Relaxed structures: R-3m Bi2Se3(0001) on F-43m GaAs(111)B

4 cells of Bi2Se3(0001) on 4 of GaAs(111)B, with [2-1-10] along [10-1]; the film is strained by −3.7% and −3.7% in the plane and +3.5% along its normal. The learned potential PET-MAD placed the film on the substrate, for up to three pairs of terminations. DFT then relaxed up to 6 Å on each side of the interface, with the rest of the substrate held and the rest of the film rigid, and the same atoms of each slab alone.

The strained slab of R-3m Bi2Se3(0001) alone (24 Bi and 36 Se atoms), relaxed in r2SCAN+rVV10:
60
Lattice="7.9899 0 0 -3.9949 6.9194 0 0 0 40.96" pbc="T T F"
Se 2.009 1.115 6.786
Se 6.004 1.115 6.784
Se 0.012 4.574 6.785
Se 4.007 4.574 6.785
Bi 0.005 2.272 8.412
Bi 4.002 2.272 8.412
Bi -1.991 5.731 8.412
Bi 2.004 5.732 8.412
Se 2.004 3.423 10.409
Se 5.999 3.423 10.409
Se 0.006 6.883 10.409
Se 4.001 6.883 10.409
Bi 1.996 1.12 12.403
Bi 5.991 1.12 12.403
Bi -0.002 4.58 12.403
Bi 3.993 4.58 12.403
Se -0.002 2.273 14.037
Se 3.993 2.273 14.037
Se -1.999 5.732 14.037
Se 1.996 5.732 14.037
Se 1.995 3.426 16.846
Se 5.99 3.426 16.846
Se -0.002 6.886 16.846
Se 3.992 6.886 16.846
Bi 1.995 1.12 18.48
Bi 5.99 1.12 18.48
Bi -0.002 4.58 18.48
Bi 3.993 4.58 18.48
Se -0.002 2.272 20.483
Se 3.993 2.272 20.483
Se -1.999 5.732 20.483
Se 1.996 5.732 20.483
Bi 1.996 3.426 22.484
Bi 5.991 3.426 22.484
Bi -0.002 6.886 22.484
Bi 3.993 6.886 22.484
Se 1.996 1.119 24.117
Se 5.991 1.119 24.117
Se -0.002 4.579 24.117
Se 3.993 4.579 24.117
Se -0.002 2.273 26.927
Se 3.992 2.273 26.927
Se -2 5.732 26.927
Se 1.995 5.732 26.927
Bi 1.995 3.426 28.56
Bi 5.99 3.426 28.56
Bi -0.002 6.886 28.56
Bi 3.993 6.886 28.56
Se 1.995 1.125 30.545
Se 5.99 1.125 30.545
Se -0.002 4.585 30.545
Se 3.993 4.585 30.545
Bi -0.004 2.281 32.54
Bi 3.991 2.281 32.54
Bi -2.001 5.741 32.54
Bi 1.994 5.741 32.54
Se 1.994 3.435 34.159
Se 5.989 3.435 34.159
Se -0.004 6.895 34.159
Se 3.991 6.895 34.159

The interface (28 As, 24 Bi, 28 Ga and 36 Se atoms), relaxed in r2SCAN+rVV10:
116
Lattice="7.9899 0 0 -3.9949 6.9194 0 0 0 67.2" pbc="T T F"
As -2.003 5.761 7.347
Ga -2.003 3.704 8.905
Ga -3.782 6.794 8.913
Ga -0.223 6.79 8.915
As 5.984 1.148 9.434
Ga 1.994 3.463 9.788
As 1.994 1.129 10.053
As -0.03 4.619 10.053
As 4.017 4.624 10.056
Ga 5.992 1.155 12.151
Ga 1.997 1.166 12.475
Ga 0.011 4.606 12.475
Ga 3.985 4.607 12.478
As 0 2.307 13.209
As 3.995 2.307 13.209
As -1.998 5.766 13.209
As 1.998 5.766 13.209
Ga 0 2.307 15.655
Ga 3.995 2.307 15.655
Ga -1.998 5.766 15.655
Ga 1.998 5.766 15.655
As 0 0 16.471
As 3.995 0 16.471
As -1.997 3.46 16.471
As 1.997 3.46 16.471
Ga 0 0 18.917
Ga 3.995 0 18.917
Ga -1.997 3.46 18.917
Ga 1.997 3.46 18.917
As 1.998 1.153 19.733
As 5.992 1.153 19.733
As 0 4.613 19.733
As 3.995 4.613 19.733
Ga 1.998 1.153 22.179
Ga 5.992 1.153 22.179
Ga 0 4.613 22.179
Ga 3.995 4.613 22.179
As 0 2.307 22.994
As 3.995 2.307 22.994
As -1.998 5.766 22.994
As 1.998 5.766 22.994
Ga -0.004 2.284 25.438
Ga -2.015 5.775 25.438
Ga 2.014 5.779 25.438
Ga 3.988 2.309 25.461
As -3.994 6.918 26.229
As -1.968 3.477 26.262
As 1.956 3.482 26.262
As -0.001 6.883 26.262
Ga 3.991 0.523 28.643
Ga 2.456 3.192 28.638
Ga 5.536 3.198 28.643
Ga -3.992 6.915 28.657
As 1.931 1.119 29.726
As 6.058 1.112 29.718
As 3.989 4.683 29.726
Se -0.007 2.309 32.523
Se 3.986 2.294 32.528
Se -1.993 5.745 32.505
Se 1.974 5.743 32.522
Bi 3.981 6.908 34.14
Bi 1.985 3.448 34.165
Bi 5.976 3.45 34.151
Bi -0.016 6.911 34.151
Se 1.974 1.137 36.147
Se 5.985 1.139 36.139
Se 3.981 4.613 36.148
Se -0.017 4.605 36.163
Bi -0.021 2.301 38.142
Bi 3.974 2.301 38.142
Bi -2.019 5.76 38.142
Bi 1.976 5.76 38.142
Se 1.976 3.453 39.776
Se 5.971 3.453 39.776
Se -0.021 6.913 39.776
Se 3.974 6.913 39.776
Se 1.975 1.147 42.585
Se 5.97 1.147 42.585
Se -0.022 4.606 42.585
Se 3.973 4.606 42.585
Bi -0.022 2.301 44.219
Bi 3.973 2.301 44.219
Bi -2.019 5.76 44.219
Bi 1.976 5.76 44.219
Se 1.976 3.453 46.221
Se 5.971 3.453 46.221
Se -0.022 6.913 46.221
Se 3.973 6.913 46.221
Bi 1.976 1.147 48.222
Bi 5.971 1.147 48.222
Bi -0.021 4.607 48.222
Bi 3.974 4.607 48.222
Se -0.021 2.3 49.856
Se 3.974 2.3 49.856
Se -2.019 5.76 49.856
Se 1.976 5.76 49.856
Se 1.975 3.453 52.666
Se 5.97 3.453 52.666
Se -0.022 6.913 52.666
Se 3.973 6.913 52.666
Bi 1.976 1.147 54.299
Bi 5.971 1.147 54.299
Bi -0.022 4.607 54.299
Bi 3.973 4.607 54.299
Se -0.022 2.306 56.284
Se 3.973 2.306 56.284
Se -2.019 5.765 56.284
Se 1.976 5.765 56.284
Bi 3.972 0.002 58.279
Bi 7.966 0.002 58.279
Bi 1.974 3.462 58.279
Bi 5.969 3.462 58.279
Se 1.974 1.156 59.898
Se 5.969 1.156 59.898
Se -0.023 4.616 59.898
Se 3.972 4.616 59.898
